Relaxed crystal structures

Nb2Mo2C3 (I4/mmm), relaxed in r2SCAN:
{"group": "I4/mmm", "cell": {"a": 4.409, "c": 8.578}, "sites": [["Nb", "4e", 0, 0, 0.2558], ["Mo", "4c", 0, 0.5, 0], ["C", "2b", 0, 0, 0.5], ["C", "4d", 0, 0.5, 0.25]]}

Ti2Tc2C3 (C2/m), relaxed in r2SCAN:
{"group": "C2/m", "cell": {"a": 10.164, "b": 3.004, "c": 5.325, "beta": 105.2}, "sites": [["Ti", "4i", 0.3802, 0, 0.1305], ["Tc", "4i", 0.1463, 0, 0.351], ["C", "2a", 0, 0, 0], ["C", "4i", 0.241, 0, 0.7537]]}

Nb2Mo2C3 (C2/c), relaxed in r2SCAN:
{"group": "C2/c", "cell": {"a": 6.151, "b": 12.34, "c": 5.412, "beta": 124.83}, "sites": [["Nb", "8f", 0.2503, 0.1879, 0.2489], ["Mo", "8f", 0.2295, 0.4336, 0.2217], ["C", "4e", 0, 0.316, 0.25], ["C", "4e", 0, 0.5588, 0.25], ["C", "4e", 0, 0.8128, 0.25]]}

V2Mo2C3 (I4/mmm), relaxed in r2SCAN:
{"group": "I4/mmm", "cell": {"a": 4.198, "c": 8.438}, "sites": [["V", "4e", 0, 0, 0.2645], ["Mo", "4c", 0, 0.5, 0], ["C", "2b", 0, 0, 0.5], ["C", "4d", 0, 0.5, 0.25]]}

V2Mo2C3 (C2/m), relaxed in r2SCAN:
{"group": "C2/m", "cell": {"a": 10.009, "b": 3.012, "c": 5.173, "beta": 103.38}, "sites": [["Mo", "4i", 0.3747, 0, 0.1269], ["V", "4i", 0.1408, 0, 0.3545], ["C", "2a", 0, 0, 0], ["C", "4i", 0.2498, 0, 0.7397]]}

Nb2Mo2C3 (Cmmm), relaxed in r2SCAN:
{"group": "Cmmm", "cell": {"a": 8.581, "b": 6.244, "c": 3.105}, "sites": [["Nb", "4g", 0.2465, 0, 0], ["Mo", "4j", 0, 0.257, 0.5], ["C", "2b", 0.5, 0, 0], ["C", "4f", 0.25, 0.25, 0.5]]}

Nb2Mo2C3 (C2/m), relaxed in PBEsol:
{"group": "C2/m", "cell": {"a": 10.299, "b": 3.095, "c": 5.332, "beta": 102.79}, "sites": [["Nb", "4i", 0.377, 0, 0.1308], ["Mo", "4i", 0.1393, 0, 0.3588], ["C", "2a", 0, 0, 0], ["C", "4i", 0.2499, 0, 0.7517]]}

Sc2Tc2C3 (C2/m), relaxed in r2SCAN:
{"group": "C2/m", "cell": {"a": 11.018, "b": 3.149, "c": 5.454, "beta": 110.9}, "sites": [["Sc", "4i", 0.3859, 0, 0.1633], ["Tc", "4i", 0.1541, 0, 0.3247], ["C", "2a", 0, 0, 0], ["C", "4i", 0.2413, 0, 0.7374]]}

Ca2Mo2C3 (C2/m), relaxed in PBEsol:
{"group": "C2/m", "cell": {"a": 11.875, "b": 3.352, "c": 5.907, "beta": 115.6}, "sites": [["Ca", "4i", 0.3967, 0, 0.1833], ["Mo", "4i", 0.1636, 0, 0.3121], ["C", "2a", 0, 0, 0], ["C", "4i", 0.2481, 0, 0.717]]}

W2Mo2C3 (P63/mmc), relaxed in PBEsol:
{"group": "P6_3/mmc", "cell": {"a": 2.88, "c": 21.662}, "sites": [["W", "4f", "1/3", "2/3", 0.1845], ["Mo", "4f", "1/3", "2/3", 0.0552], ["C", "2d", "1/3", "2/3", 0.75], ["C", "4f", "1/3", "2/3", 0.6186]]}

Zr2Tc2C3 (C2/m), relaxed in PBEsol:
{"group": "C2/m", "cell": {"a": 10.958, "b": 3.126, "c": 5.447, "beta": 110.56}, "sites": [["Zr", "4i", 0.3887, 0, 0.1667], ["Tc", "4i", 0.1548, 0, 0.3355], ["C", "2a", 0, 0, 0], ["C", "4i", 0.2425, 0, 0.7465]]}

Nb2Mo2C3 (Pmn21), relaxed in r2SCAN:
{"group": "Pmn2_1", "cell": {"a": 3.04, "b": 10.208, "c": 5.305}, "sites": [["Mo", "2a", 0, 0.0012, 0], ["Mo", "2a", 0, 0.5005, 0.6529], ["Nb", "2a", 0, 0.2368, 0.3104], ["Nb", "2a", 0, 0.7551, 0.3119], ["C", "2a", 0, 0.1121, 0.6563], ["C", "2a", 0, 0.3749, -0.0144], ["C", "2a", 0, 0.6311, -0.0182]]}

Nb2Tc2C3 (C2/m), relaxed in PBEsol:
{"group": "C2/m", "cell": {"a": 10.406, "b": 3.097, "c": 5.284, "beta": 106.14}, "sites": [["Nb", "4i", 0.3836, 0, 0.1453], ["Tc", "4i", 0.1512, 0, 0.3467], ["C", "2a", 0, 0, 0], ["C", "4i", 0.2424, 0, 0.7516]]}
